Relaxed structures: Pnma Pd3B(010) on I-42d AgAlS2(103)

4 cells of Pd3B(010) on 2 of AgAlS2(103), with [100] along [010]; the film is strained by +4.3% and +2.9% in the plane and −3.4% along its normal. The learned potential PET-MAD placed the film on the substrate, for up to three pairs of terminations. DFT then relaxed up to 6 Å on each side of the interface, with the rest of the substrate held and the rest of the film rigid, and the same atoms of each slab alone.

The interface (28 Ag, 28 Al, 32 B, 96 Pd and 56 S atoms), relaxed in r2SCAN+rVV10:
240
Lattice="5.7075 0 0 0 19.9703 0 0 0 48" pbc="T T F"
S 4.802 2.628 6.851
S 1.948 12.613 6.851
S 1.417 8.482 7.281
S 4.27 18.467 7.281
Ag 3.002 3.987 7.516
Ag 0.149 13.972 7.516
Ag 3.39 0.79 7.826
Ag 0.536 10.775 7.826
S 1.149 4.982 8.637
Al 0.466 7.095 8.569
S 4.003 14.967 8.637
Al 3.32 17.081 8.569
Al 5.658 3.003 8.827
Al 2.804 12.988 8.827
S 1.4 1.317 9.38
Ag 2.614 9.203 9.382
S 4.254 11.303 9.38
Ag 5.467 19.189 9.382
S 4.513 7.44 10.013
S 1.659 17.425 10.013
Ag 2.955 5.45 10.431
Ag 0.101 15.435 10.431
S 4.313 3.328 10.648
S 1.46 13.314 10.648
Al 2.821 1.688 11.093
Al 5.675 11.673 11.093
S 1.21 9.811 11.475
S 4.064 19.797 11.475
Al 0 7.956 11.867
Al 2.854 17.941 11.867
S 1.427 6.265 12.348
S 4.281 16.25 12.348
Ag 0 4.165 12.586
Ag 2.854 14.15 12.586
S 1.679 2.28 12.953
S 4.532 12.265 12.953
Ag 0 0.396 13.32
Ag 2.854 10.381 13.32
S 4.281 8.281 13.558
S 1.427 18.266 13.558
Al 2.854 6.612 14.054
Al 0 16.597 14.054
S 4.029 4.727 14.421
S 1.175 14.712 14.421
Al 2.854 2.843 14.789
Al 0 12.828 14.789
S 4.281 1.174 15.285
S 1.427 11.159 15.285
Ag 0 9.059 15.523
Ag 2.854 19.044 15.523
S 1.679 7.174 15.89
S 4.532 17.159 15.89
Ag 0 5.289 16.257
Ag 2.854 15.275 16.257
S 1.427 3.189 16.495
S 4.281 13.174 16.495
Al 0 1.52 16.992
Al 2.854 11.505 16.992
S 4.029 9.621 17.359
S 1.175 19.606 17.359
Al 2.854 7.736 17.726
Al 0 17.721 17.726
S 4.281 6.067 18.223
S 1.427 16.052 18.223
Ag 2.854 3.967 18.46
Ag 0 13.952 18.46
S 4.532 2.083 18.828
S 1.679 12.068 18.828
Ag 2.854 0.198 19.195
Ag 0 10.183 19.195
S 1.427 8.083 19.432
S 4.281 18.068 19.432
Al 0 6.414 19.929
Al 2.854 16.399 19.929
S 1.175 4.529 20.296
S 4.029 14.514 20.296
Al 0 2.645 20.663
Al 2.854 12.63 20.663
S 1.427 0.976 21.16
S 4.281 10.961 21.16
Ag 2.925 8.816 21.375
Ag 0.025 18.832 21.401
S 4.55 6.922 21.81
S 1.652 16.92 21.782
Ag 2.862 4.963 22.146
Ag 5.653 15.014 22.213
S 4.381 2.98 22.464
S 1.495 13.003 22.455
Al 2.891 1.352 22.808
Al 0.044 11.335 22.806
S 1.202 9.434 23.171
S 4.014 19.404 23.201
Al 0.078 7.543 23.584
Al 2.833 17.532 23.597
S 1.661 6.065 24.132
S 4.304 15.949 24.176
S 1.473 1.755 24.535
S 4.269 11.672 24.471
Ag 2.98 13.886 24.779
Ag 0.48 4.033 24.921
Ag 2.966 9.495 25.038
Ag 0.084 19.65 25.024
S 4.583 7.695 25.514
S 1.602 17.745 25.483
S 3.858 4.188 25.756
S 0.712 14.211 25.88
Al 2.817 6.366 26.122
Al 5.554 16.373 26.075
Al 2.704 2.264 26.31
Al 5.352 12.052 26.35
S 1.634 11.032 26.572
S 4.125 0.575 26.798
Pd 2.12 4.401 27.524
Pd 4.982 18.421 27.491
Pd 1.639 8.907 27.582
Pd 4.535 8.891 27.641
Pd 2.07 19.256 27.555
Pd 4.797 13.901 27.745
Pd 5.123 3.8 27.764
Pd 2.115 14.052 27.762
Pd 0.2 6.352 28.429
Pd 3.151 11.561 28.484
Pd 2.947 16.786 28.627
Pd 5.648 1.032 28.676
Pd 2.935 6.786 28.674
Pd 0.198 11.152 28.699
Pd 0.136 16.131 28.656
Pd 2.78 1.964 28.797
B 1.766 0.17 29.335
B 4.711 7.764 29.33
B 4.673 2.775 29.428
B 1.683 5.193 29.375
B 1.908 10.029 29.352
B 4.644 12.711 29.416
B 1.863 15.171 29.391
B 4.658 17.696 29.381
Pd 0.765 3.51 30.184
Pd 3.538 4.359 30.205
Pd 0.721 8.56 30.244
Pd 3.591 9.275 30.246
Pd 0.697 13.584 30.238
Pd 3.559 14.3 30.239
Pd 0.727 18.53 30.167
Pd 3.567 19.314 30.155
Pd 4.485 6.762 31.226
Pd 1.657 11.084 31.222
Pd 4.519 11.735 31.241
Pd 1.581 1.026 31.264
Pd 4.463 1.802 31.272
Pd 1.603 6.08 31.256
Pd 1.624 16.093 31.254
Pd 4.481 16.79 31.262
B 3.217 0.482 32.587
B 0.377 2.403 32.592
Pd 2.326 3.452 32.589
Pd 5.175 4.389 32.591
B 3.217 5.474 32.587
B 0.377 7.395 32.592
Pd 2.326 8.444 32.589
Pd 5.175 9.382 32.591
B 3.217 10.467 32.587
B 0.377 12.388 32.592
Pd 2.326 13.437 32.589
Pd 5.175 14.374 32.591
B 3.217 15.46 32.587
B 0.377 17.381 32.592
Pd 2.326 18.429 32.589
Pd 5.175 19.367 32.591
Pd 1.579 1.032 33.917
Pd 4.444 1.783 33.92
Pd 1.579 6.025 33.917
Pd 4.444 6.776 33.92
Pd 1.579 11.018 33.917
Pd 4.444 11.769 33.92
Pd 1.579 16.01 33.917
Pd 4.444 16.761 33.92
Pd 0.726 3.532 34.934
Pd 3.59 4.28 34.937
Pd 0.726 8.525 34.934
Pd 3.59 9.273 34.937
Pd 0.726 13.517 34.934
Pd 3.59 14.265 34.937
Pd 0.726 18.51 34.934
Pd 3.59 19.258 34.937
Pd 5.699 0.931 36.262
Pd 2.843 1.862 36.263
B 4.793 2.916 36.263
B 1.95 4.831 36.265
Pd 5.699 5.923 36.262
Pd 2.843 6.854 36.263
B 4.793 7.909 36.263
B 1.95 9.824 36.265
Pd 5.699 10.916 36.262
Pd 2.843 11.847 36.263
B 4.793 12.901 36.263
B 1.95 14.816 36.265
Pd 5.699 15.908 36.262
Pd 2.843 16.84 36.263
B 4.793 17.894 36.263
B 1.95 19.809 36.265
Pd 0.692 3.533 37.61
Pd 3.551 4.225 37.617
Pd 0.692 8.526 37.61
Pd 3.551 9.218 37.617
Pd 0.692 13.518 37.61
Pd 3.551 14.21 37.617
Pd 0.692 18.511 37.61
Pd 3.551 19.203 37.617
Pd 1.591 1.044 38.546
Pd 1.591 6.037 38.546
Pd 1.591 11.029 38.546
Pd 1.591 16.022 38.546
Pd 4.445 1.713 38.551
Pd 4.445 6.705 38.551
Pd 4.445 11.698 38.551
Pd 4.445 16.691 38.551
B 3.17 0.42 39.846
B 3.17 5.413 39.846
B 3.17 10.405 39.846
B 3.17 15.398 39.846
B 0.311 2.317 39.859
B 0.311 7.309 39.859
B 0.311 12.302 39.859
B 0.311 17.295 39.859
Pd 2.288 3.506 40.032
Pd 5.143 4.225 40.037
Pd 2.288 8.498 40.032
Pd 5.143 9.218 40.037
Pd 2.288 13.491 40.032
Pd 5.143 14.21 40.037
Pd 2.288 18.483 40.032
Pd 5.143 19.203 40.037
Pd 1.376 1.069 41.148
Pd 1.376 6.061 41.148
Pd 1.376 11.054 41.148
Pd 1.376 16.047 41.148
Pd 4.227 1.664 41.15
Pd 4.227 6.656 41.15
Pd 4.227 11.649 41.15
Pd 4.227 16.641 41.15

The strained slab of Pnma Pd3B(010) alone (32 B and 96 Pd atoms), relaxed in r2SCAN+rVV10:
128
Lattice="5.7075 0 0 0 19.9703 0 0 0 26.88" pbc="T T F"
Pd 1.906 3.844 6.784
Pd 4.76 4.002 6.786
Pd 1.906 8.837 6.784
Pd 4.761 8.994 6.786
Pd 1.907 13.829 6.784
Pd 4.761 13.986 6.786
Pd 1.907 18.822 6.784
Pd 4.761 18.979 6.786
Pd 0.404 1.385 7.436
Pd 3.258 1.471 7.436
Pd 0.404 6.377 7.435
Pd 3.258 6.465 7.436
Pd 0.405 11.37 7.434
Pd 3.259 11.456 7.435
Pd 0.404 16.362 7.436
Pd 3.259 16.449 7.435
B 1.843 0.143 8.288
B 4.696 2.712 8.292
B 1.843 5.136 8.288
B 4.697 7.704 8.292
B 1.844 10.129 8.288
B 4.696 12.696 8.292
B 1.844 15.121 8.288
B 4.696 17.689 8.292
Pd 0.614 3.669 9.231
Pd 3.467 4.182 9.232
Pd 0.614 8.661 9.231
Pd 3.467 9.174 9.231
Pd 0.614 13.654 9.231
Pd 3.468 14.167 9.231
Pd 0.614 18.646 9.231
Pd 3.467 19.159 9.231
Pd 1.637 1.144 10.156
Pd 4.496 1.712 10.162
Pd 1.637 6.137 10.156
Pd 4.496 6.705 10.162
Pd 1.637 11.129 10.156
Pd 4.495 11.697 10.163
Pd 1.637 16.122 10.156
Pd 4.496 16.689 10.162
B 3.133 0.478 11.539
B 0.293 2.399 11.544
Pd 2.242 3.448 11.541
Pd 5.091 4.386 11.542
B 3.133 5.471 11.539
B 0.293 7.392 11.544
Pd 2.242 8.441 11.541
Pd 5.091 9.378 11.542
B 3.133 10.464 11.539
B 0.293 12.384 11.544
Pd 2.242 13.433 11.541
Pd 5.091 14.371 11.542
B 3.133 15.456 11.539
B 0.293 17.377 11.544
Pd 2.242 18.426 11.541
Pd 5.091 19.363 11.542
Pd 1.495 1.029 12.868
Pd 4.36 1.78 12.872
Pd 1.495 6.022 12.868
Pd 4.36 6.773 12.872
Pd 1.495 11.014 12.868
Pd 4.36 11.765 12.872
Pd 1.495 16.007 12.868
Pd 4.36 16.758 12.872
Pd 0.642 3.529 13.885
Pd 3.506 4.277 13.888
Pd 0.642 8.521 13.885
Pd 3.506 9.269 13.888
Pd 0.642 13.514 13.885
Pd 3.506 14.262 13.888
Pd 0.642 18.506 13.885
Pd 3.506 19.255 13.888
Pd 5.615 0.927 15.213
Pd 2.759 1.858 15.214
B 4.709 2.912 15.215
B 1.866 4.828 15.216
Pd 5.615 5.92 15.213
Pd 2.759 6.851 15.214
B 4.709 7.905 15.215
B 1.866 9.82 15.216
Pd 5.615 10.912 15.213
Pd 2.759 11.844 15.214
B 4.709 12.898 15.215
B 1.866 14.813 15.216
Pd 5.615 15.905 15.213
Pd 2.759 16.836 15.214
B 4.709 17.89 15.215
B 1.866 19.805 15.216
Pd 0.608 3.53 16.562
Pd 3.467 4.222 16.568
Pd 0.608 8.522 16.562
Pd 3.467 9.214 16.568
Pd 0.608 13.515 16.562
Pd 3.467 14.207 16.568
Pd 0.608 18.508 16.562
Pd 3.467 19.2 16.568
Pd 1.507 1.04 17.498
Pd 4.361 1.709 17.502
Pd 1.507 6.033 17.498
Pd 4.361 6.702 17.502
Pd 1.507 11.026 17.498
Pd 4.361 11.694 17.502
Pd 1.507 16.018 17.498
Pd 4.361 16.687 17.502
B 3.086 0.417 18.798
B 0.228 2.313 18.81
B 3.086 5.409 18.798
B 0.228 7.306 18.81
B 3.086 10.402 18.798
B 0.228 12.299 18.81
B 3.086 15.394 18.798
B 0.228 17.291 18.81
Pd 2.204 3.502 18.983
Pd 5.059 4.222 18.988
Pd 2.204 8.495 18.983
Pd 5.059 9.214 18.988
Pd 2.204 13.487 18.983
Pd 5.059 14.207 18.988
Pd 2.204 18.48 18.983
Pd 5.059 19.199 18.988
Pd 1.292 1.065 20.099
Pd 4.143 1.66 20.102
Pd 1.292 6.058 20.099
Pd 4.143 6.653 20.102
Pd 1.292 11.05 20.099
Pd 4.143 11.645 20.102
Pd 1.292 16.043 20.099
Pd 4.143 16.638 20.102

The interface (28 Ag, 28 Al, 32 B, 96 Pd and 56 S atoms), relaxed in r2SCAN+rVV10:
240
Lattice="5.7075 0 0 0 19.9703 0 0 0 48" pbc="T T F"
S 1.427 3.585 6.504
S 4.281 13.57 6.504
S 1.149 0.005 7.509
S 4.002 9.991 7.509
Al 0.502 2.16 7.718
Al 3.356 12.145 7.718
Ag 2.536 4.278 8.553
S 4.2 6.455 8.644
Ag 5.39 14.263 8.553
S 1.346 16.441 8.644
Al 3.166 8.375 8.737
Al 0.312 18.36 8.737
S 4.541 2.518 9.192
S 1.688 12.503 9.192
Ag 2.708 0.746 9.399
Ag 5.562 10.731 9.399
S 1.262 8.58 9.831
S 4.116 18.565 9.831
Al 5.674 6.737 10.293
Al 2.821 16.722 10.293
S 1.216 4.922 10.692
S 4.07 14.907 10.692
Al 5.685 3.061 11.037
Al 2.831 13.046 11.037
S 1.419 1.375 11.528
S 4.273 11.361 11.528
Ag 2.852 9.237 11.72
Ag 5.705 19.222 11.72
S 4.525 7.368 12.154
S 1.671 17.353 12.154
Ag 2.854 5.487 12.52
Ag 0 15.473 12.52
S 4.281 3.387 12.757
S 1.427 13.372 12.757
Al 2.854 1.718 13.254
Al 0 11.703 13.254
S 1.175 9.819 13.621
S 4.029 19.804 13.621
Al 0 7.934 13.988
Al 2.854 17.919 13.988
S 1.427 6.265 14.485
S 4.281 16.25 14.485
Ag 0 4.165 14.723
Ag 2.854 14.15 14.723
S 1.679 2.28 15.09
S 4.532 12.265 15.09
Ag 0 0.396 15.457
Ag 2.854 10.381 15.457
S 4.281 8.281 15.694
S 1.427 18.266 15.694
Al 2.854 6.612 16.191
Al 0 16.597 16.191
S 4.029 4.727 16.558
S 1.175 14.712 16.558
Al 2.854 2.843 16.925
Al 0 12.828 16.925
S 4.281 1.174 17.422
S 1.427 11.159 17.422
Ag 0 9.059 17.66
Ag 2.854 19.044 17.66
S 1.679 7.174 18.027
S 4.532 17.159 18.027
Ag 0 5.289 18.394
Ag 2.854 15.275 18.394
S 1.427 3.189 18.632
S 4.281 13.174 18.632
Al 0 1.52 19.129
Al 2.854 11.505 19.129
S 4.029 9.621 19.496
S 1.175 19.606 19.496
Al 2.854 7.736 19.863
Al 0 17.721 19.863
S 4.281 6.067 20.36
S 1.427 16.052 20.36
Ag 2.854 3.967 20.597
Ag 0 13.952 20.597
S 4.532 2.083 20.964
S 1.679 12.068 20.964
Ag 2.854 0.198 21.332
Ag 0 10.183 21.332
S 1.427 8.083 21.569
S 4.281 18.068 21.569
Al 2.851 16.396 22.049
Al 5.699 6.428 22.098
S 1.146 4.521 22.426
S 4.031 14.521 22.471
Al 5.67 2.639 22.817
Al 2.816 12.65 22.823
S 1.388 0.921 23.124
S 4.186 10.926 23.313
Ag 5.615 18.885 23.622
Ag 2.773 8.771 23.676
S 1.569 16.996 23.807
Ag 3.033 4.995 24.034
S 4.628 7.007 23.99
S 1.343 13.003 24.499
Ag 5.617 15.157 24.451
S 4.3 2.912 24.574
Al 2.827 1.247 24.814
Al 5.523 11.45 25.046
S 0.965 9.525 25.509
S 4.028 19.397 25.463
Al 2.757 17.556 25.638
S 2.026 6.389 26.01
Al 5.614 7.502 26.071
S 3.785 15.648 26.165
S 1.189 1.614 26.306
Ag 1.664 3.994 26.485
Ag 3.286 9.271 26.555
Ag 0.679 18.729 26.723
Ag 1.507 14.209 26.784
S 4.461 12.344 26.859
Pd 3.769 6.78 27.762
Pd 5.483 10.379 27.783
Pd 2.354 11.683 27.928
Pd 2.264 16.695 27.928
Pd 5.221 1.036 28.004
Pd 5.242 15.993 27.974
Pd 2.605 1.853 28.107
Pd 0.863 6.09 28.052
Pd 5.705 13.232 28.978
Pd 2.903 19.286 29.091
Pd 5.686 3.517 29.195
Pd 2.935 4.475 29.197
Pd 2.926 14.306 29.193
B 4.851 5.53 29.276
Pd 5.654 8.236 29.336
Pd 2.775 9.284 29.265
Pd 0.021 18.344 29.3
B 1.897 7.37 29.54
B 4.704 0.178 29.73
B 1.855 2.681 29.745
B 4.703 10.15 29.656
B 1.863 12.543 29.69
B 4.818 15.058 29.698
B 1.911 17.562 29.742
Pd 0.837 0.983 30.513
Pd 0.783 10.929 30.507
Pd 3.669 11.753 30.532
Pd 0.854 15.885 30.514
Pd 3.684 16.733 30.538
Pd 3.697 1.829 30.572
Pd 3.618 6.761 30.58
Pd 0.752 5.932 30.68
Pd 1.652 3.486 31.65
Pd 4.461 4.258 31.635
Pd 1.631 8.48 31.637
Pd 4.502 9.261 31.643
Pd 1.672 13.449 31.609
Pd 4.557 14.215 31.622
Pd 1.71 18.479 31.632
Pd 4.537 19.233 31.637
Pd 2.398 0.902 32.954
Pd 5.247 1.839 32.955
B 3.289 2.925 32.952
B 0.449 4.846 32.957
Pd 2.398 5.895 32.954
Pd 5.247 6.832 32.955
B 3.289 7.917 32.952
B 0.449 9.838 32.957
Pd 2.398 10.887 32.954
Pd 5.247 11.825 32.955
B 3.289 12.91 32.952
B 0.449 14.831 32.957
Pd 2.398 15.88 32.954
Pd 5.247 16.817 32.955
B 3.289 17.903 32.952
B 0.449 19.823 32.957
Pd 1.651 3.476 34.282
Pd 4.516 4.226 34.285
Pd 1.651 8.468 34.282
Pd 4.516 9.219 34.285
Pd 1.651 13.461 34.282
Pd 4.516 14.212 34.285
Pd 1.651 18.453 34.282
Pd 4.516 19.204 34.285
Pd 0.798 0.983 35.299
Pd 3.662 1.731 35.302
Pd 0.798 5.975 35.299
Pd 3.662 6.723 35.302
Pd 0.798 10.968 35.299
Pd 3.662 11.716 35.302
Pd 0.798 15.96 35.299
Pd 3.662 16.708 35.302
B 4.865 0.366 36.628
B 2.022 2.282 36.63
Pd 0.064 3.374 36.627
Pd 2.915 4.305 36.627
B 4.865 5.359 36.628
B 2.022 7.274 36.63
Pd 0.064 8.366 36.627
Pd 2.915 9.297 36.627
B 4.865 10.351 36.628
B 2.022 12.267 36.63
Pd 0.064 13.359 36.627
Pd 2.915 14.29 36.627
B 4.865 15.344 36.628
B 2.022 17.259 36.63
Pd 0.064 18.351 36.627
Pd 2.915 19.282 36.627
Pd 0.763 0.984 37.975
Pd 3.623 1.676 37.981
Pd 0.763 5.976 37.975
Pd 3.623 6.668 37.981
Pd 0.763 10.969 37.975
Pd 3.623 11.661 37.981
Pd 0.763 15.961 37.975
Pd 3.623 16.654 37.981
Pd 1.663 3.487 38.911
Pd 4.517 4.156 38.915
Pd 1.663 8.479 38.911
Pd 4.517 9.148 38.915
Pd 1.663 13.472 38.911
Pd 4.517 14.141 38.915
Pd 1.663 18.465 38.911
Pd 4.517 19.133 38.915
B 3.242 2.863 40.211
B 0.383 4.76 40.224
B 3.242 7.856 40.211
B 0.383 9.752 40.224
B 3.242 12.848 40.211
B 0.383 14.745 40.224
B 3.242 17.841 40.211
B 0.383 19.738 40.224
Pd 2.36 0.956 40.397
Pd 5.215 1.675 40.401
Pd 2.36 5.949 40.397
Pd 5.215 6.668 40.401
Pd 2.36 10.941 40.397
Pd 5.215 11.661 40.401
Pd 2.36 15.934 40.397
Pd 5.215 16.653 40.401
Pd 1.448 3.512 41.513
Pd 4.299 4.106 41.515
Pd 1.448 8.504 41.513
Pd 4.299 9.099 41.515
Pd 1.448 13.497 41.513
Pd 4.299 14.092 41.515
Pd 1.448 18.489 41.513
Pd 4.299 19.084 41.515
